Relaxed surfaces of Ag2InAlTe2Se2 (C2)

Miller indices refer to the conventional cell with roughly a = 8.8 Å, b = 11.8 Å, c = 6.2 Å, beta = 134.3°. A slab's termination, or an adsorbate's site, needn't be the most stable one. Unless it was free, the lattice is the bulk crystal's, which may come from another functional.

A (110) slab (6 Ag, 3 Al, 3 In, 6 Se and 6 Te atoms), relaxed in r2SCAN+rVV10 with the first 10 atoms held:
24
Lattice="6.1667 0 0 3.0752 6.6919 0 0 0 30.1846" pbc="T T F"
Se 7.601 6.351 11.834
Ag 6.142 1.609 12.775
Te 4.579 3.752 13.537
Ag 6.134 5.999 14.01
Se 1.592 1.315 14.92
Al 3.051 3.114 15.558
Te 7.689 5.151 16.144
In 6.134 0.657 16.876
Se 4.51 2.65 17.409
Ag 6.126 4.6 18.35
Te 3.995 0.709 7.491
Ag 3.052 6.147 8.295
Ag 5.672 2.319 8.862
Se 4.828 4.841 9.465
Al 3.174 0.089 9.867
Te 1.583 2.086 10.59
In 3.026 4.351 11.324
Te 1.471 0.06 19.116
Ag 3.418 2.009 19.75
Se 7.912 4.087 20.287
Al 3.029 5.994 21.124
In 5.771 3.574 21.611
Te 4.558 1.173 22.099
Se 4.563 5.433 22.816

A (20-1) slab (12 Ag, 6 Al, 6 In, 12 Se and 12 Te atoms), relaxed in r2SCAN+rVV10:
48
Lattice="8.8236 0 0 0 11.7939 0 0 0 27.6652" pbc="T T F"
Te 6.507 9.825 6.977
Te 1.95 4.043 7.121
Ag 7.822 11.72 8.192
Se 4.154 0.973 8.885
In 1.139 5.702 9.004
Al 2.43 2.488 9.186
Al 6.545 8.751 9.218
Se 4.747 7.1 9.37
Se 0.186 1.583 9.655
Ag 6.253 2.132 9.72
Se 8.787 7.732 9.897
Ag 2.581 8.345 9.943
Ag 4.613 0.372 11.378
Te 2.41 4.149 11.384
Te 6.577 10.13 11.52
Te 6.781 4.128 11.576
In 0.065 11.658 11.605
In 4.627 5.898 11.667
Ag 0.156 5.773 11.806
Te 2.478 10.314 11.872
Se 8.784 1.402 13.749
Se 4.734 1.458 13.822
Al 6.781 2.732 13.802
Se 4.429 7.355 13.843
Ag 6.883 8.627 13.812
Ag 2.281 2.73 13.853
Se 0.379 7.299 13.916
Al 2.382 8.629 13.863
Te 6.686 4.417 15.793
Ag 0.184 11.67 15.86
In 4.536 0.001 15.998
Te 2.586 4.233 16.145
In 0.275 5.761 16.061
Te 2.383 10.025 16.089
Ag 4.55 6.269 16.288
Te 6.754 10.046 16.281
Ag 6.583 2.448 17.722
Se 0.377 1.836 17.768
Ag 2.91 8.029 17.945
Se 0.154 7.479 18.01
Se 4.416 1.203 18.295
Al 2.618 2.854 18.447
Al 6.734 8.385 18.479
In 8.025 11.599 18.661
Se 5.009 6.87 18.78
Ag 1.342 5.824 19.474
Te 7.214 9.94 20.544
Te 2.656 3.928 20.688

A (110) slab (6 Ag, 3 Al, 3 In, 6 Se and 6 Te atoms), relaxed in r2SCAN+rVV10 with the first 10 atoms held:
24
Lattice="6.1667 0 0 3.0752 6.6919 0 0 0 30.2157" pbc="T T F"
Ag 6.15 3.008 11.865
Se 4.683 5.016 12.775
Al 3.067 0.123 13.413
Te 1.539 2.16 13.999
In 3.059 4.358 14.731
Se 7.601 6.351 15.265
Ag 6.142 1.609 16.206
Te 4.579 3.752 16.967
Ag 6.134 5.999 17.441
Se 1.592 1.315 18.35
Se 4.824 2.073 7.448
Te 4.563 6.008 8.114
Al 5.786 3.802 8.611
In 3.002 1.396 9.145
Se 7.765 3.562 9.843
Ag 3.341 5.592 10.538
Te 4.554 0.781 11.383
Al 3.047 3.104 18.977
Te 7.738 5.2 19.577
In 6.28 0.644 20.43
Se 4.63 2.728 20.756
Ag 5.72 5.187 21.403
Ag 2.977 1.377 22.034
Te 4.063 6.664 22.964

A (11-1) slab (6 Ag, 3 Al, 3 In, 6 Se and 6 Te atoms), relaxed in r2SCAN+rVV10 with the first 10 atoms held:
24
Lattice="6.3268 0 0 -3.1555 6.6544 0 0 0 30.1211" pbc="T T F"
Ag 3.148 0.036 11.992
Te -1.696 4.613 12.665
In -0.016 2.497 13.278
Se 4.894 0.413 14.018
Al 3.148 5.252 14.719
Te 1.665 3.201 15.366
Ag 3.14 0.922 15.934
Se -1.771 5.712 16.61
Ag -0.024 3.833 17.456
Te 4.615 1.756 18.13
Te 1.49 0.941 7.167
Se -1.504 3.231 8.407
In -0.472 5.574 8.501
Al 0.013 1.557 9.189
Te 1.782 6.073 9.963
Ag 3.217 3.705 10.428
Se 1.388 1.929 11.146
In 3.197 6.348 18.766
Se 1.772 4.226 19.411
Al 3.182 2.445 20.239
Te 1.799 0.265 20.858
Ag -0.322 4.269 20.88
Ag -0.281 1.542 21.821
Se 4.168 3.09 22.265

A (001) slab (6 Ag, 3 Al, 3 In, 6 Se and 6 Te atoms), relaxed in r2SCAN+rVV10 with the first 8 atoms held:
24
Lattice="7.3715 0 0 -2.0633 7.0768 0 0 0 25.6597" pbc="T T F"
Se 2.866 6.085 11.61
Ag 2.571 3.46 11.785
In 5.357 6.899 11.785
Se 0.133 2.441 11.96
Te 3.993 2.429 13.931
Al -0.889 3.219 13.99
Te -0.827 5.831 14.049
Ag 1.774 6.751 13.99
Se 0.209 2.715 6.913
Se 2.798 6.154 7.58
Ag 7.158 0.45 8.011
In 2.268 3.641 7.97
Ag -0.509 3.147 9.409
Te 4.095 2.458 9.643
Te -0.631 5.997 9.56
Al 1.827 6.92 9.602
Se 0.216 2.34 15.925
In 2.63 3.363 16.19
Se 2.902 5.98 16.301
Ag -1.731 6.664 16.568
Ag 6.093 3.602 17.66
Al 1.254 6.922 17.718
Te 3.765 2.289 18.488
Te -0.675 5.902 18.964
